Relaxed surfaces of Sr3Al3Ge2SbO14 (P321)

Miller indices refer to the conventional cell with roughly a = 8.3 Å, c = 5.1 Å. A slab's termination, or an adsorbate's site, needn't be the most stable one. Unless it was free, the lattice is the bulk crystal's, which may come from another functional.

A (10-10) slab (6 Al, 4 Ge, 28 O, 2 Sb and 6 Sr atoms), relaxed in r2SCAN:
46
Lattice="5.0511 0 0 0 8.3111 0 0 0 30.3874" pbc="T T F"
O 3.003 7.248 7.829
Sr 5.018 6.271 8.589
Ge 2.589 8.249 9.157
O 3.293 1.529 9.424
O 0.9 8.253 9.473
O 3.834 4.3 9.953
Al 2.81 2.893 10.328
O 3.386 7.399 10.575
O 1.172 5.582 10.74
O 1.126 2.818 10.819
Sb 5.048 4.263 11.516
Sr 0.013 0.614 11.552
Al 2.518 6.31 11.612
O 3.618 2.775 12.034
O 3.785 5.429 12.491
O 1.648 7.257 12.86
O 1.071 4.198 13.17
Al 2.459 3.137 13.366
O 1.671 1.59 13.769
Ge 2.389 0.004 14.05
O 4.102 0.032 14.044
Sr 5.048 5.944 14.628
O 3.372 3.597 14.812
O 1.679 7.752 15.575
Sr 0.003 1.788 15.76
O 0.949 4.188 16.343
Ge 2.662 4.159 16.338
O 3.38 5.746 16.618
Al 2.593 7.293 17.021
O 3.98 0.043 17.217
O 3.403 3.102 17.527
O 1.266 1.273 17.896
O 1.433 6.931 18.354
Al 2.533 2.155 18.775
Sr 5.038 4.77 18.836
Sb 0.003 0.107 18.871
O 3.879 1.426 19.648
O 3.925 6.973 19.569
O 1.665 3.244 19.812
Al 2.241 7.048 20.06
O 1.217 0.144 20.434
O 4.151 4.097 20.914
O 1.758 5.685 20.963
Ge 2.462 4.093 21.231
Sr 0.033 2.115 21.798
O 2.048 3.092 22.558

A (11-21) slab (12 Al, 8 Ge, 56 O, 4 Sb and 12 Sr atoms), relaxed in r2SCAN with the first 38 atoms held:
92
Lattice="9.7256 0 0 -0.9278 9.6812 0 0 0 28.3251" pbc="T T F"
O 8.316 4.24 11.847
Ge 0.324 3.924 11.852
Ge 3.995 0.829 11.999
Sr 7.285 1.873 12.163
O 0.451 2.194 12.166
O 5.776 5.32 12.178
Sr 1.169 7.431 12.163
Al 7.442 5.526 12.724
O 8.464 6.965 12.687
Al 4.791 7.935 12.724
O 1.214 4.904 12.941
O 4.298 9.641 12.912
Sr 3.734 4.109 13.054
O 3.012 1.617 13.231
O -0.02 9.368 13.274
O 3.427 6.984 13.374
Al 1.267 1.395 13.538
Sb 7.87 8.66 13.53
O 6.126 7.777 13.868
O 5.728 2.735 14.118
O 8.296 0.775 14.207
O 7.497 5.036 14.44
O 0.983 2.394 14.964
Ge 2.947 6.81 15.061
O 1.213 7.126 15.056
Ge 6.618 3.716 15.208
Sr 4.72 0.636 15.372
Sr 0.183 4.759 15.372
O 3.074 5.081 15.375
O 8.4 8.206 15.387
O 2.289 0.17 15.897
Al 8.342 1.141 15.933
Al 0.339 8.413 15.933
O 7.849 2.846 16.122
O 3.838 7.791 16.151
Sr 6.358 6.996 16.263
O 5.636 4.504 16.44
O 3.531 2.574 16.484
O -0.542 6.451 7.801
O 1.222 8.989 8.115
O 5.401 1.475 8.536
Ge 0.345 7.592 8.694
O 3.969 6.003 8.786
Ge 7.023 1.043 8.857
Sr 3.408 8.376 8.954
O 6.264 9.046 9.025
O 3.006 3.225 9.051
Sr 8.259 4.702 9.053
O 8.306 2.046 9.278
Sr 1.323 1.208 9.539
Al 4.63 2.842 9.506
O 5.855 4.088 9.587
Al 2.435 4.96 9.579
O 1.56 6.652 9.681
O -0.67 8.456 9.943
O 6.936 6.542 10.033
O 0.799 4.118 10.164
Sb 5.133 5.786 10.341
Al 7.352 8.231 10.26
O 2.133 9.565 10.919
O 3.443 5.009 11.03
O 4.687 7.617 11.019
O 4.866 2.119 11.176
O 7.116 9.202 11.761
O 6.992 0.174 16.559
Sb 1.593 1.868 16.727
Al 3.903 4.33 16.67
O 9.615 1.036 17.142
O 8.318 5.701 17.431
O 1.32 3.69 17.459
O 0.313 8.038 17.726
O 3.704 5.399 18.048
Ge 6.554 0.014 18.248
O 4.812 0.358 18.159
Al 3.928 1.839 18.316
O 2.286 1.334 18.529
Sr 2.835 7.671 18.467
O 5.612 7.957 18.514
Sr 7.62 3.437 18.606
Ge -0.564 6.713 18.552
O 4.891 3.035 19.076
O 7.446 0.974 19.324
Al 1.172 4.129 19.262
O 0.816 5.894 19.272
Sr 0.087 0.696 19.604
O 6.296 5.135 19.684
O 7.987 7.42 19.737
O -0.051 3.043 19.786
Sb 4.349 4.804 19.756
Al 6.261 6.9 19.769
O 2.669 4.11 20.307
O 4.516 6.638 20.477

A (12-31) slab (15 Al, 10 Ge, 70 O, 5 Sb and 15 Sr atoms), relaxed in r2SCAN with the first 42 atoms held:
115
Lattice="9.7256 0 0 -1.6955 12.9712 0 0 0 27.8093" pbc="T T F"
Ge 2.179 2.342 11.802
Al 4.907 3.946 12.14
Sb 4.479 7.182 12.146
O 3.162 3.675 12.404
Sr 5.064 0.267 12.501
Ge 6.779 12.022 12.49
Sr 8.615 2.655 12.811
O -1.213 12.062 12.804
O 5.191 5.502 12.924
O 2.643 7.031 12.883
O 6.299 10.378 12.905
O 1.262 9.695 12.985
O 5.724 2.703 13.129
O 1.301 1.772 13.219
O 8.051 6.712 13.205
O 7.583 0.27 13.304
O 0.447 4.713 13.384
Sr -1.169 9.243 13.521
O 3.6 10.98 13.619
O 4.981 8.11 13.826
O 1.326 12.546 13.825
Al 4.934 9.871 13.94
Al 1.356 0.144 13.951
Ge -0.444 5.933 14.197
Al 2.284 7.537 14.535
Sb 1.856 10.773 14.541
O 0.539 7.266 14.799
Ge 5.851 2.641 14.885
Sr 2.44 3.858 14.896
O 7.585 2.682 15.199
Sr 5.991 6.246 15.206
O 5.371 0.997 15.3
O 2.568 9.092 15.319
O 0.02 10.622 15.279
O 0.334 0.315 15.38
O 3.1 6.294 15.524
O 8.403 5.363 15.614
O 5.427 10.303 15.6
O 4.96 3.861 15.699
O 7.549 8.304 15.779
Sr 5.933 12.834 15.916
O 2.672 1.6 16.014
Sr 8.623 6.095 8.038
O 4.036 4.612 8.108
O 1.75 2.872 8.159
Ge 2.355 4.471 8.173
O -0.137 8.318 8.187
Sr 2.667 8.319 8.256
O 1.417 5.853 8.371
O 4.875 7.534 8.404
O 6.754 2.063 8.544
O 1.736 12.47 8.525
O 3.853 10.34 8.67
Sr 4.329 1.753 8.823
O 8.863 3.854 8.942
O 6.539 5.25 8.973
O 9.415 0.904 9.107
Al 4.921 5.969 9.089
Al 0.257 2.532 9.208
Ge 3.041 11.692 9.364
Al 7.665 0.647 9.733
Sb 7.071 3.52 9.796
Ge -0.25 8.492 9.903
Sr 5.86 9.533 9.917
O 4.213 12.941 9.878
Sr -0.278 12.155 10.165
O 5.217 3.405 10.514
O -0.823 6.858 10.475
O 1.438 8.423 10.476
O 3.874 6.066 10.58
O -1.195 9.758 10.584
O 6.607 12.126 10.729
O 0.957 3.1 10.786
O 7.681 1.986 10.887
O 2.243 11.197 10.893
O 3.045 1.109 10.995
Sr 1.417 5.708 11.208
O 6.222 7.409 11.244
O 7.563 4.573 11.439
O 3.946 8.944 11.445
Al 7.561 6.316 11.525
Al 2.289 9.572 11.556
Al 8.469 3.742 16.237
O 2.483 11.698 16.199
Al 3.971 0.445 16.261
O 0.434 3.329 16.483
Ge 6.622 9.489 16.648
Al -0.349 10.936 17.037
Sb 1.005 1.17 17.056
Sr 0.039 7.692 17.206
O 7.58 10.859 17.152
Ge 3.248 6.268 17.27
O 2.743 4.596 17.638
O 4.988 6.061 17.573
O 0.071 12.541 17.671
O 8.819 1.191 17.767
O 7.563 3.7 17.81
Sr 2.956 9.829 17.768
O 4.539 1.03 17.901
O 0.566 9.79 17.92
O 5.758 8.655 18.014
Al 1.2 3.91 18.051
O 2.43 7.464 18.117
Sr 4.886 3.559 18.187
O 7.832 6.741 18.274
Al 6.108 7.017 18.542
O 1.458 2.294 18.607
O 0.204 5.201 18.684
Ge 5.623 0.231 18.954
Al 8.084 2.23 18.956
Sb 8.081 5.067 19.227
O 4.138 11.589 19.172
O 6.569 1.551 19.524
O 6.293 5.591 19.81
O 8.44 3.441 20.196

A (21-31) slab (15 Al, 10 Ge, 70 O, 5 Sb and 15 Sr atoms), relaxed in r2SCAN with the first 46 atoms held:
115
Lattice="9.7256 0 0 1.6955 12.9712 0 0 0 28.6577" pbc="T T F"
Sr 3.792 12.834 12.087
O 3.012 3.875 12.165
O 5.226 2.19 12.266
Al 5.719 0.49 12.506
Al 1.267 3.735 12.517
O 7.497 7.487 12.49
O 10.939 9.664 12.57
O 8.4 10.793 12.624
O 0.908 2.015 12.685
O 5.728 5.178 12.748
Ge 2.947 9.359 12.653
O 11.087 12.513 12.71
Sb 8.798 1.393 13.107
Al 10.065 11.128 13.101
O 8.296 3.3 13.319
O 3.074 7.761 13.385
O 6.05 12.701 13.371
Sr 9.909 7.449 13.462
O 3.838 10.579 13.466
Ge 6.618 6.397 13.561
O 7.054 0.621 13.653
O 0.983 5.056 13.652
Sr 6.358 9.836 13.772
Sr 4.72 3.454 14.482
O 5.636 7.466 14.561
O 7.849 5.781 14.662
Al 8.342 4.081 14.901
Al 3.891 7.326 14.912
O 10.12 11.078 14.885
O 2.141 0.284 14.965
O 9.327 1.412 15.019
Ge 5.57 12.95 15.048
O 2.289 3.132 15.106
O 3.531 5.606 15.08
O 8.351 8.769 15.143
Al 1.267 1.748 15.497
Sb 1.695 4.983 15.502
O 1.193 6.891 15.714
O 6.978 3.321 15.766
O 5.698 11.352 15.78
O 4.766 1.198 15.862
Sr 2.806 11.04 15.857
O 9.677 4.212 16.048
O 3.606 8.647 16.047
Ge 9.242 9.988 15.956
Sr 7.285 0.456 16.167
O 3.986 12.824 7.581
O 2.075 10.567 8.121
Ge 3.073 11.85 8.629
Sr 5.932 12.896 8.792
O 6.744 10.565 9.143
Sr 10.915 9.29 9.754
O 4.285 11.211 9.849
O 2.272 12.889 9.909
O 4.863 4.005 10.145
O 5.7 7.877 10.065
O 8.1 6.101 10.174
Al 5.127 9.668 10.181
O 9.651 11.381 10.286
O 3.219 1.446 10.477
Ge 9.747 5.763 10.49
O 8.565 8.905 10.455
O 1.325 6.813 10.586
Al 10.479 12.845 10.614
Al 7.311 7.726 10.689
Sb 7.814 10.761 10.723
O 7.389 12.688 10.939
Sr 3.986 6.266 11.039
O 3.477 8.968 11.014
Ge 3.994 2.829 11.085
Sr 7.067 3.702 11.123
O 9.923 4.19 11.099
O 8.152 1.39 11.239
O 6.166 10.026 11.558
Sr 7.466 6.971 16.927
O 10.517 9.385 17.013
O 8.254 11.035 16.956
Al 3.974 5.392 17.15
O 1.228 1.847 17.317
O 4.807 3.893 17.309
Al 1.212 7.682 17.309
Al 6.513 10.923 17.261
Ge 6.553 3.563 17.442
O 2.306 5.008 17.395
O 4.923 6.784 17.45
O 10.968 12.441 17.555
O 6.27 9.206 17.76
Sb 4.251 8.616 17.934
O 6.513 1.94 18.119
O 9.632 6.885 18.134
O 3.999 10.563 18.117
Sr 3.786 1.626 18.18
O 7.483 4.76 18.178
O 6.356 12.3 18.331
Ge 0.361 0.724 18.415
O 2.545 7.871 18.474
Sr 9.814 4.183 18.62
O 1.773 0.181 19.3
Sr 10.156 10.538 19.292
O 8.9 1.697 19.369
Al 7.167 1.221 19.595
Al 6.597 8.859 19.61
O 7.544 7.446 19.672
O 4.879 8.499 19.816
Al 3.803 11.456 19.755
Ge 9.256 7.056 19.924
O 8.904 12.465 19.908
O 7.477 10.274 20.118
Sb 6.963 12.15 20.155
O 5.446 1.142 20.374
O 10.098 8.441 20.523
O 2.522 10.591 20.486
O 9.73 5.547 20.555
O 5.237 11.715 20.82
Sr 2.652 8.366 20.995
